Relaxed structures from a DFT study of Mg on Cu's site at the top of the slip by 1/6[11-2] on (111) in Cu (Fm-3m)

They can include metastable forms and reference structures, such as a clean host or a free molecule. Learned potentials proposed many of the starting structures, and made any amorphous part.

A guest at one site (Cu131Mg), relaxed in r2SCAN with the slip held:
132
Lattice="7.5852 -4.3793 0 0 8.7586 0 -0.5942 -0.343 22.775" pbc="T T T"
Cu 6.32 -3.65 0.992
Cu 2.528 -1.459 0.99
Cu 5.058 -1.46 0.992
Cu 1.263 0.729 0.989
Cu 3.793 0.729 0.989
Cu 6.322 0.73 0.992
Cu 0.001 2.919 0.99
Cu 2.528 2.92 0.989
Cu 5.056 2.919 0.989
Cu 1.264 5.11 0.992
Cu 3.793 5.11 0.992
Cu 0 7.298 0.992
Cu 2.528 1.459 3.047
Cu 5.057 -2.919 3.057
Cu 1.263 -0.73 3.051
Cu 3.794 -0.73 3.052
Cu 6.326 -0.732 3.052
Cu -0.001 1.459 3.051
Cu 5.057 1.458 3.05
Cu 6.316 3.647 3.05
Cu 1.265 3.65 3.052
Cu 3.791 3.65 3.05
Cu 0 5.839 3.057
Cu 2.529 5.845 3.052
Cu 3.794 -2.183 5.121
Cu 6.326 -2.192 5.122
Cu -0.011 -0.007 5.102
Cu 2.528 0 5.109
Cu 5.068 -0.006 5.105
Cu 1.264 2.189 5.109
Cu 3.791 2.189 5.106
Cu 6.316 2.186 5.118
Cu 0.007 4.377 5.121
Cu 2.528 4.392 5.105
Cu 5.051 4.377 5.118
Cu 1.265 6.574 5.122
Cu 1.24 0.716 7.15
Cu 6.307 -3.658 7.175
Cu 5.069 -1.461 7.185
Cu 2.531 -1.442 7.195
Cu 3.815 0.717 7.151
Cu 6.333 0.719 7.178
Cu 0.016 2.913 7.195
Cu 2.528 2.945 7.151
Cu 5.042 2.911 7.185
Cu 1.269 5.121 7.185
Cu 3.789 5.125 7.178
Cu -0.014 7.292 7.175
Cu 1.225 -0.777 9.247
Cu -0.06 1.45 9.247
Cu 5.114 1.46 9.246
Cu 6.317 3.647 9.248
Cu 3.822 3.699 9.246
Cu 5.053 -2.913 9.255
Cu 3.818 -0.758 9.274
Cu 6.326 -0.73 9.257
Mg 2.525 1.458 9.295
Cu 1.252 3.686 9.274
Cu 0.004 5.832 9.255
Cu 2.531 5.843 9.257
Cu 4.47 -1.818 11.397
Cu 6.996 -1.8 11.383
Cu 0.683 0.394 11.373
Cu 5.724 0.385 11.384
Cu 4.446 2.567 11.373
Cu 6.988 2.581 11.374
Cu 0.66 4.78 11.397
Cu 3.196 4.765 11.384
Cu 5.729 4.761 11.374
Cu 1.939 6.958 11.383
Cu 3.22 0.352 11.465
Cu 1.915 2.613 11.465
Cu 6.992 -3.261 13.445
Cu 5.729 3.308 13.444
Cu 0.672 7.686 13.445
Cu 3.198 -1.093 13.48
Cu 5.723 -1.07 13.454
Cu 1.932 1.115 13.474
Cu 4.469 1.122 13.471
Cu 6.988 1.124 13.453
Cu 0.653 3.316 13.48
Cu 3.206 3.309 13.471
Cu 1.935 5.491 13.454
Cu 4.468 5.49 13.453
Cu 5.728 -2.531 15.515
Cu 1.933 -0.346 15.523
Cu 4.462 -0.343 15.524
Cu 6.985 -0.337 15.525
Cu 0.667 1.847 15.523
Cu 3.198 1.846 15.528
Cu 5.729 1.851 15.52
Cu 1.934 4.035 15.524
Cu 4.467 4.036 15.52
Cu 6.993 4.037 15.511
Cu 0.672 6.226 15.515
Cu 3.2 6.217 15.525
Cu 4.463 -1.803 17.582
Cu 6.99 -1.802 17.581
Cu 0.669 0.386 17.581
Cu 3.198 0.386 17.584
Cu 5.725 0.389 17.584
Cu 1.933 2.576 17.584
Cu 4.463 2.577 17.583
Cu 6.992 2.578 17.579
Cu 0.67 4.767 17.582
Cu 3.2 4.764 17.584
Cu 5.729 4.767 17.579
Cu 1.935 6.954 17.581
Cu 6.991 -3.262 19.642
Cu 3.199 -1.074 19.644
Cu 5.727 -1.073 19.644
Cu 1.934 1.116 19.643
Cu 4.462 1.117 19.645
Cu 6.991 1.117 19.642
Cu 0.669 3.307 19.644
Cu 3.199 3.306 19.645
Cu 5.727 3.306 19.643
Cu 1.934 5.496 19.644
Cu 4.463 5.496 19.642
Cu 0.67 7.685 19.642
Cu 5.727 -2.533 21.705
Cu 1.934 -0.343 21.704
Cu 4.463 -0.343 21.705
Cu 6.991 -0.343 21.705
Cu 0.67 1.846 21.704
Cu 3.198 1.846 21.704
Cu 5.727 1.846 21.705
Cu 1.934 4.037 21.705
Cu 4.462 4.037 21.705
Cu 6.991 4.036 21.704
Cu 0.67 6.226 21.705
Cu 3.199 6.226 21.705

A guest at one site (Cu131Mg), relaxed in r2SCAN with the slip held:
132
Lattice="7.5852 -4.3793 0 0 8.7586 0 -0.5942 -0.343 22.775" pbc="T T T"
Cu 6.32 -3.651 0.985
Cu 2.53 -1.46 0.985
Cu 5.062 -1.463 0.986
Cu 1.264 0.73 0.981
Cu 3.793 0.729 0.985
Cu 6.321 0.73 0.991
Cu 0.001 2.921 0.985
Cu 2.528 2.921 0.985
Cu 5.052 2.917 0.985
Cu 1.264 5.115 0.986
Cu 3.793 5.109 0.991
Cu -0.002 7.299 0.985
Cu 1.264 -0.73 3.04
Cu 3.805 -0.737 3.037
Cu 0 1.46 3.04
Cu 2.528 1.46 3.04
Cu 6.308 3.642 3.037
Cu 1.264 3.664 3.037
Cu 5.062 -2.923 3.056
Cu 6.327 -0.732 3.056
Cu 5.052 1.456 3.055
Cu 3.787 3.647 3.055
Cu -0.001 5.845 3.056
Cu 2.53 5.845 3.056
Cu 3.806 -2.194 5.118
Cu 6.335 -2.198 5.128
Cu -0.026 -0.015 5.078
Cu 2.554 -0.015 5.078
Cu 5.067 -0.009 5.117
Cu 1.264 2.22 5.078
Cu 3.778 2.181 5.127
Cu 6.308 2.185 5.117
Cu 0.003 4.393 5.118
Cu 2.526 4.393 5.117
Cu 5.046 4.37 5.117
Cu 1.264 6.585 5.128
Cu 6.274 -3.649 7.191
Cu 2.551 -1.5 7.194
Cu 5.056 -1.459 7.192
Mg 1.266 0.731 7.2
Cu 3.84 0.73 7.192
Cu 6.321 0.729 7.191
Cu 5.056 2.919 7.19
Cu -0.024 2.959 7.194
Cu 2.552 2.961 7.192
Cu 1.264 5.109 7.192
Cu 3.792 5.11 7.191
Cu -0.023 7.259 7.191
Cu 5.043 -2.911 9.264
Cu 1.259 -0.762 9.314
Cu 3.777 -0.721 9.26
Cu 6.308 -0.728 9.271
Cu -0.03 1.471 9.314
Cu 2.565 1.481 9.312
Cu 5.073 1.469 9.265
Cu 1.264 3.631 9.26
Cu 3.808 3.659 9.265
Cu 6.335 3.657 9.254
Cu 0 5.823 9.264
Cu 2.524 5.827 9.271
Cu 4.463 -1.8 11.386
Cu 6.983 -1.789 11.411
Cu 0.673 0.388 11.405
Cu 3.198 0.378 11.405
Cu 5.725 0.392 11.39
Cu 1.926 2.58 11.405
Cu 4.46 2.575 11.387
Cu 6.994 2.578 11.381
Cu 0.672 4.765 11.386
Cu 3.202 4.762 11.39
Cu 5.729 4.768 11.381
Cu 1.942 6.942 11.411
Cu 5.728 3.307 13.449
Cu 6.989 -3.262 13.457
Cu 3.2 -1.075 13.462
Cu 5.722 -1.069 13.459
Cu 1.935 1.117 13.463
Cu 4.463 1.118 13.456
Cu 6.991 1.118 13.451
Cu 0.669 3.309 13.462
Cu 3.2 3.306 13.456
Cu 1.936 5.49 13.459
Cu 4.464 5.496 13.451
Cu 0.67 7.684 13.457
Cu 5.726 -2.532 15.516
Cu 1.934 -0.344 15.519
Cu 4.462 -0.341 15.519
Cu 6.99 -0.342 15.517
Cu 0.669 1.846 15.519
Cu 3.199 1.847 15.518
Cu 5.727 1.848 15.514
Cu 1.935 4.035 15.519
Cu 4.464 4.036 15.514
Cu 6.991 4.036 15.516
Cu 0.67 6.225 15.516
Cu 3.199 6.225 15.517
Cu 4.462 -1.803 17.578
Cu 6.99 -1.803 17.578
Cu 0.67 0.387 17.578
Cu 3.198 0.387 17.579
Cu 5.727 0.388 17.578
Cu 1.935 2.576 17.579
Cu 4.463 2.577 17.578
Cu 6.991 2.576 17.577
Cu 0.67 4.766 17.578
Cu 3.199 4.766 17.578
Cu 5.726 4.766 17.577
Cu 1.934 6.955 17.578
Cu 6.991 -3.263 19.638
Cu 3.198 -1.073 19.639
Cu 5.727 -1.072 19.639
Cu 1.934 1.116 19.639
Cu 4.463 1.116 19.639
Cu 6.991 1.117 19.639
Cu 0.67 3.307 19.639
Cu 3.198 3.307 19.639
Cu 5.727 3.306 19.638
Cu 1.935 5.496 19.639
Cu 4.463 5.496 19.639
Cu 0.67 7.686 19.638
Cu 5.728 -2.533 21.699
Cu 1.934 -0.343 21.699
Cu 4.463 -0.343 21.701
Cu 6.991 -0.342 21.701
Cu 0.67 1.847 21.699
Cu 3.197 1.846 21.699
Cu 5.726 1.846 21.701
Cu 1.934 4.037 21.701
Cu 4.462 4.036 21.701
Cu 6.99 4.036 21.699
Cu 0.67 6.227 21.699
Cu 3.199 6.226 21.701

A guest at one site (Cu131Mg), relaxed in r2SCAN with the slip held:
132
Lattice="7.5852 -4.3793 0 0 8.7586 0 -0.5942 -0.343 22.775" pbc="T T T"
Cu 6.321 -3.649 0.974
Cu 2.542 -1.467 0.972
Cu 5.063 -1.462 0.99
Cu 1.264 0.73 0.974
Cu 3.788 0.726 0.99
Cu 6.32 0.736 0.99
Cu 0 2.935 0.972
Cu 2.523 2.917 0.99
Cu 5.044 2.912 0.971
Cu 1.265 5.115 0.99
Cu 3.798 5.105 0.99
Cu 0 7.299 0.974
Cu 1.29 -0.745 3.011
Cu 0 1.49 3.011
Cu 6.295 3.634 3.011
Cu 5.071 -2.927 3.062
Cu 3.803 -0.739 3.053
Cu 6.323 -0.716 3.053
Cu 2.514 1.452 3.062
Cu 5.044 1.455 3.052
Cu 3.782 3.64 3.052
Cu 1.262 3.663 3.053
Cu 2.542 5.834 3.053
Cu 0 5.855 3.062
Cu 3.792 -2.19 5.127
Cu 6.298 -2.15 5.128
Mg 0 0 5.128
Cu 2.575 0 5.128
Cu 5.057 0 5.127
Cu 6.298 2.15 5.127
Cu 1.287 2.23 5.128
Cu 3.793 2.19 5.127
Cu 0 4.379 5.127
Cu 2.528 4.379 5.127
Cu 5.011 4.379 5.127
Cu 1.287 6.529 5.128
Cu 6.294 -3.634 7.244
Cu 2.514 -1.452 7.192
Cu 5.043 -1.455 7.202
Cu 1.291 0.745 7.244
Cu 3.803 0.739 7.202
Cu 6.323 0.716 7.201
Cu 0 2.903 7.192
Cu 2.541 2.924 7.202
Cu 5.071 2.928 7.192
Cu 1.261 5.095 7.202
Cu 3.782 5.118 7.201
Cu 0 7.268 7.244
Cu 5.043 -2.914 9.285
Cu 1.265 -0.729 9.282
Cu 3.788 -0.727 9.266
Cu 6.319 -0.737 9.264
Cu 0.001 1.46 9.282
Cu 2.545 1.469 9.284
Cu 5.063 1.462 9.263
Cu 1.265 3.644 9.266
Cu 6.321 3.649 9.282
Cu 3.798 3.654 9.263
Cu -0.002 5.824 9.285
Cu 2.521 5.841 9.264
Cu 4.46 -1.797 11.394
Cu 6.988 -1.801 11.391
Cu 0.671 0.387 11.396
Cu 3.198 0.385 11.392
Cu 5.728 0.388 11.385
Cu 1.932 2.578 11.392
Cu 4.462 2.576 11.385
Cu 6.992 2.575 11.393
Cu 0.673 4.761 11.394
Cu 3.2 4.767 11.385
Cu 5.727 4.768 11.393
Cu 1.934 6.953 11.391
Cu 6.991 -3.262 13.454
Cu 3.197 -1.072 13.454
Cu 5.726 -1.072 13.453
Cu 1.935 1.117 13.454
Cu 4.463 1.117 13.45
Cu 6.991 1.116 13.452
Cu 0.67 3.305 13.454
Cu 3.199 3.307 13.45
Cu 5.727 3.306 13.452
Cu 1.935 5.495 13.453
Cu 4.462 5.497 13.452
Cu 0.67 7.685 13.454
Cu 5.726 -2.533 15.513
Cu 1.934 -0.343 15.514
Cu 4.463 -0.343 15.512
Cu 6.991 -0.343 15.513
Cu 0.67 1.846 15.514
Cu 3.199 1.847 15.513
Cu 5.727 1.846 15.512
Cu 1.935 4.036 15.512
Cu 4.462 4.037 15.512
Cu 6.991 4.036 15.513
Cu 0.67 6.225 15.513
Cu 3.198 6.226 15.513
Cu 4.463 -1.802 17.574
Cu 6.991 -1.803 17.574
Cu 0.67 0.387 17.573
Cu 3.199 0.387 17.574
Cu 5.727 0.387 17.574
Cu 1.934 2.577 17.574
Cu 4.463 2.577 17.573
Cu 6.991 2.577 17.573
Cu 0.671 4.766 17.574
Cu 3.198 4.766 17.574
Cu 5.727 4.766 17.573
Cu 1.934 6.956 17.574
Cu 6.991 -3.262 19.633
Cu 3.199 -1.073 19.636
Cu 5.727 -1.072 19.636
Cu 1.933 1.116 19.633
Cu 4.462 1.116 19.636
Cu 6.991 1.118 19.633
Cu 0.67 3.307 19.636
Cu 3.198 3.306 19.636
Cu 5.726 3.306 19.633
Cu 1.935 5.496 19.636
Cu 4.464 5.495 19.633
Cu 0.67 7.685 19.633
Cu 5.727 -2.531 21.695
Cu 1.935 -0.344 21.695
Cu 4.463 -0.343 21.701
Cu 6.991 -0.337 21.695
Cu 0.669 1.848 21.695
Cu 3.193 1.844 21.695
Cu 5.725 1.846 21.695
Cu 1.934 4.036 21.701
Cu 4.462 4.035 21.695
Cu 6.991 4.036 21.69
Cu 0.672 6.226 21.695
Cu 3.204 6.223 21.695

A guest at one site (Cu131Mg), relaxed in r2SCAN with the slip held:
132
Lattice="7.5852 -4.3793 0 0 8.7586 0 -0.5942 -0.343 22.775" pbc="T T T"
Cu 6.275 -3.649 0.997
Cu 2.552 -1.5 0.997
Cu 5.057 -1.46 0.997
Mg 1.264 0.73 0.997
Cu 3.839 0.73 0.997
Cu 6.321 0.73 0.997
Cu 5.057 2.92 0.997
Cu -0.023 2.96 0.997
Cu 2.551 2.96 0.997
Cu 1.264 5.109 0.997
Cu 3.793 5.109 0.997
Cu -0.023 7.259 0.997
Cu 5.046 -2.911 3.072
Cu 1.264 -0.76 3.114
Cu 3.779 -0.722 3.062
Cu 6.308 -0.725 3.072
Cu -0.026 1.475 3.114
Cu 2.555 1.475 3.114
Cu 5.067 1.469 3.072
Cu 1.264 3.633 3.062
Cu 3.806 3.654 3.072
Cu 6.335 3.657 3.063
Cu 0.002 5.826 3.072
Cu 2.526 5.825 3.072
Cu 3.787 -2.188 5.134
Cu 5.052 0.004 5.134
Cu 6.327 2.192 5.134
Cu -0.001 4.373 5.134
Cu 2.529 4.373 5.134
Cu 5.062 4.383 5.134
Cu 6.308 -2.182 5.153
Cu 0 0 5.15
Cu 2.529 0 5.15
Cu 1.264 2.19 5.15
Cu 3.806 2.197 5.153
Cu 1.264 6.554 5.153
Cu 6.32 -3.648 7.204
Cu 2.528 -1.461 7.204
Cu 5.051 -1.457 7.203
Cu 1.264 0.73 7.208
Cu 3.794 0.731 7.204
Cu 6.321 0.73 7.198
Cu -0.002 2.92 7.204
Cu 2.53 2.92 7.204
Cu 5.062 2.923 7.204
Cu 1.264 5.103 7.203
Cu 3.792 5.109 7.198
Cu 0.001 7.297 7.204
Cu 5.056 -2.919 9.264
Cu 1.264 -0.73 9.266
Cu 3.791 -0.729 9.266
Cu 6.32 -0.73 9.263
Cu 0 1.46 9.266
Cu 2.529 1.46 9.266
Cu 5.058 1.46 9.264
Cu 1.264 3.648 9.266
Cu 3.793 3.65 9.264
Cu 6.322 3.65 9.266
Cu 0 5.838 9.264
Cu 2.528 5.838 9.263
Cu 4.462 -1.803 11.382
Cu 6.991 -1.802 11.382
Cu 0.67 0.387 11.382
Cu 3.199 0.387 11.383
Cu 5.727 0.387 11.381
Cu 1.935 2.577 11.383
Cu 4.463 2.577 11.382
Cu 6.991 2.576 11.382
Cu 0.67 4.766 11.382
Cu 3.198 4.766 11.381
Cu 5.726 4.767 11.382
Cu 1.934 6.955 11.382
Cu 6.991 -3.263 13.443
Cu 3.198 -1.073 13.444
Cu 5.727 -1.073 13.444
Cu 1.934 1.117 13.444
Cu 4.463 1.116 13.444
Cu 6.991 1.117 13.444
Cu 0.67 3.307 13.444
Cu 3.198 3.307 13.444
Cu 5.727 3.306 13.444
Cu 1.935 5.496 13.444
Cu 4.462 5.496 13.444
Cu 0.67 7.686 13.443
Cu 5.728 -2.533 15.503
Cu 1.935 -0.343 15.503
Cu 4.463 -0.343 15.505
Cu 6.991 -0.342 15.506
Cu 0.67 1.847 15.503
Cu 3.197 1.846 15.503
Cu 5.726 1.846 15.505
Cu 1.934 4.037 15.505
Cu 4.462 4.036 15.505
Cu 6.99 4.036 15.503
Cu 0.67 6.227 15.503
Cu 3.199 6.226 15.506
Cu 4.468 -1.806 17.565
Cu 6.992 -1.801 17.564
Cu 0.67 0.387 17.56
Cu 3.199 0.385 17.564
Cu 5.727 0.387 17.57
Cu 1.933 2.578 17.564
Cu 4.457 2.573 17.564
Cu 6.989 2.576 17.564
Cu 0.67 4.772 17.565
Cu 3.198 4.766 17.57
Cu 5.726 4.765 17.564
Cu 1.936 6.956 17.564
Cu 6.991 -3.263 19.618
Cu 3.211 -1.081 19.616
Cu 5.733 -1.075 19.635
Cu 1.934 1.117 19.618
Cu 4.458 1.113 19.634
Cu 6.99 1.123 19.635
Cu 0.67 3.321 19.616
Cu 3.193 3.304 19.634
Cu 5.714 3.299 19.616
Cu 1.935 5.502 19.635
Cu 4.468 5.492 19.635
Cu 0.67 7.685 19.618
Cu 5.741 -2.541 21.706
Cu 1.96 -0.358 21.655
Cu 4.473 -0.352 21.697
Cu 6.993 -0.329 21.697
Cu 3.184 1.839 21.706
Cu 5.714 1.842 21.697
Cu 0.67 1.877 21.655
Cu 1.932 4.05 21.697
Cu 4.452 4.027 21.697
Cu 6.965 4.021 21.655
Cu 0.67 6.242 21.706
Cu 3.212 6.221 21.697

A guest at one site (Cu131Mg), relaxed in r2SCAN with the slip held:
132
Lattice="7.5852 -4.3793 0 0 8.7586 0 -0.5942 -0.343 22.775" pbc="T T T"
Cu 6.334 -3.645 1.007
Cu 2.531 -1.473 1.007
Cu 5.054 -1.474 1.007
Cu 1.278 0.738 0.997
Cu 3.793 0.7 1.048
Cu 6.307 0.738 0.997
Cu -0.01 2.928 1.007
Cu 2.502 2.935 1.048
Cu 5.083 2.935 1.048
Cu 1.251 5.114 1.007
Cu 3.792 5.093 0.997
Cu 0.01 7.308 1.007
Cu 5.058 -2.926 3.069
Cu 1.27 -0.728 3.069
Cu 3.793 -0.745 3.088
Cu 6.315 -0.728 3.069
Cu 0.005 1.464 3.069
Cu 2.528 1.46 3.085
Cu 5.057 1.46 3.085
Cu 3.793 3.65 3.085
Cu 1.251 3.657 3.088
Cu 6.334 3.657 3.088
Cu -0.005 5.843 3.069
Cu 2.527 5.833 3.069
Cu 3.793 -2.196 5.139
Cu 6.321 -2.19 5.133
Cu 0.005 0.003 5.139
Cu 2.529 -0.001 5.139
Cu 5.056 -0.001 5.139
Cu 1.263 2.191 5.139
Cu 3.793 2.19 5.144
Cu 6.322 2.191 5.139
Cu -0.005 4.382 5.139
Cu 2.527 4.379 5.139
Cu 5.058 4.379 5.139
Cu 1.264 6.569 5.133
Cu 6.322 -3.649 7.198
Cu 2.528 -1.461 7.197
Cu 5.057 -1.461 7.197
Cu 1.265 0.73 7.2
Cu 3.793 0.729 7.2
Cu 6.32 0.731 7.2
Cu -0.001 2.92 7.197
Cu 2.528 2.92 7.2
Cu 5.057 2.92 7.2
Cu 1.263 5.109 7.197
Cu 3.793 5.108 7.2
Cu 0.001 7.299 7.198
Cu 5.057 -2.92 9.26
Cu 1.265 -0.73 9.26
Cu 3.793 -0.73 9.261
Cu 6.321 -0.73 9.26
Cu 0 1.46 9.26
Cu 2.529 1.46 9.261
Cu 5.057 1.46 9.261
Cu 1.264 3.65 9.261
Cu 3.793 3.649 9.261
Cu 6.321 3.65 9.261
Cu 0 5.839 9.26
Cu 2.528 5.839 9.26
Cu 4.463 -1.803 11.378
Cu 6.991 -1.803 11.378
Cu 0.67 0.387 11.377
Cu 3.198 0.387 11.377
Cu 5.727 0.387 11.377
Cu 1.934 2.576 11.377
Cu 4.462 2.576 11.377
Cu 6.991 2.576 11.378
Cu 0.67 4.767 11.378
Cu 3.198 4.767 11.377
Cu 5.726 4.767 11.378
Cu 1.934 6.956 11.378
Cu 6.99 -3.263 13.441
Cu 3.198 -1.072 13.438
Cu 5.728 -1.073 13.441
Cu 1.934 1.116 13.438
Cu 4.463 1.116 13.438
Cu 6.992 1.116 13.441
Cu 0.671 3.306 13.438
Cu 3.198 3.307 13.438
Cu 5.726 3.306 13.438
Cu 1.934 5.497 13.441
Cu 4.463 5.497 13.441
Cu 0.669 7.685 13.441
Cu 5.727 -2.533 15.505
Cu 1.933 -0.343 15.499
Cu 4.464 -0.343 15.499
Cu 6.996 -0.346 15.5
Cu 0.669 1.845 15.499
Cu 3.198 1.847 15.495
Cu 5.728 1.845 15.499
Cu 1.935 4.038 15.499
Cu 4.462 4.038 15.499
Cu 6.986 4.033 15.499
Cu 0.67 6.226 15.505
Cu 3.198 6.232 15.5
Cu 4.464 -1.797 17.569
Cu 6.996 -1.807 17.569
Cu 0.657 0.379 17.55
Cu 3.198 0.387 17.553
Cu 5.74 0.379 17.551
Cu 1.934 2.576 17.553
Cu 4.463 2.576 17.553
Cu 6.986 2.573 17.569
Cu 0.676 4.764 17.569
Cu 3.198 4.781 17.551
Cu 5.721 4.764 17.569
Cu 1.933 6.962 17.569
Cu 6.981 -3.272 19.631
Cu 3.199 -1.057 19.641
Cu 5.74 -1.078 19.631
Cu 1.908 1.102 19.59
Cu 4.489 1.101 19.59
Cu 7.001 1.108 19.631
Cu 0.684 3.298 19.641
Cu 3.198 3.337 19.59
Cu 5.713 3.298 19.641
Cu 1.937 5.51 19.631
Cu 4.46 5.509 19.631
Cu 0.657 7.681 19.631
Cu 5.727 -2.533 21.707
Cu 1.911 -0.383 21.706
Cu 4.486 -0.383 21.707
Cu 6.991 -0.343 21.707
Cu 0.624 1.847 21.706
Mg 3.198 1.847 21.707
Cu 5.773 1.846 21.707
Cu 6.991 4.036 21.707
Cu 1.911 4.076 21.707
Cu 4.486 4.076 21.707
Cu 0.67 6.226 21.707
Cu 3.198 6.226 21.707
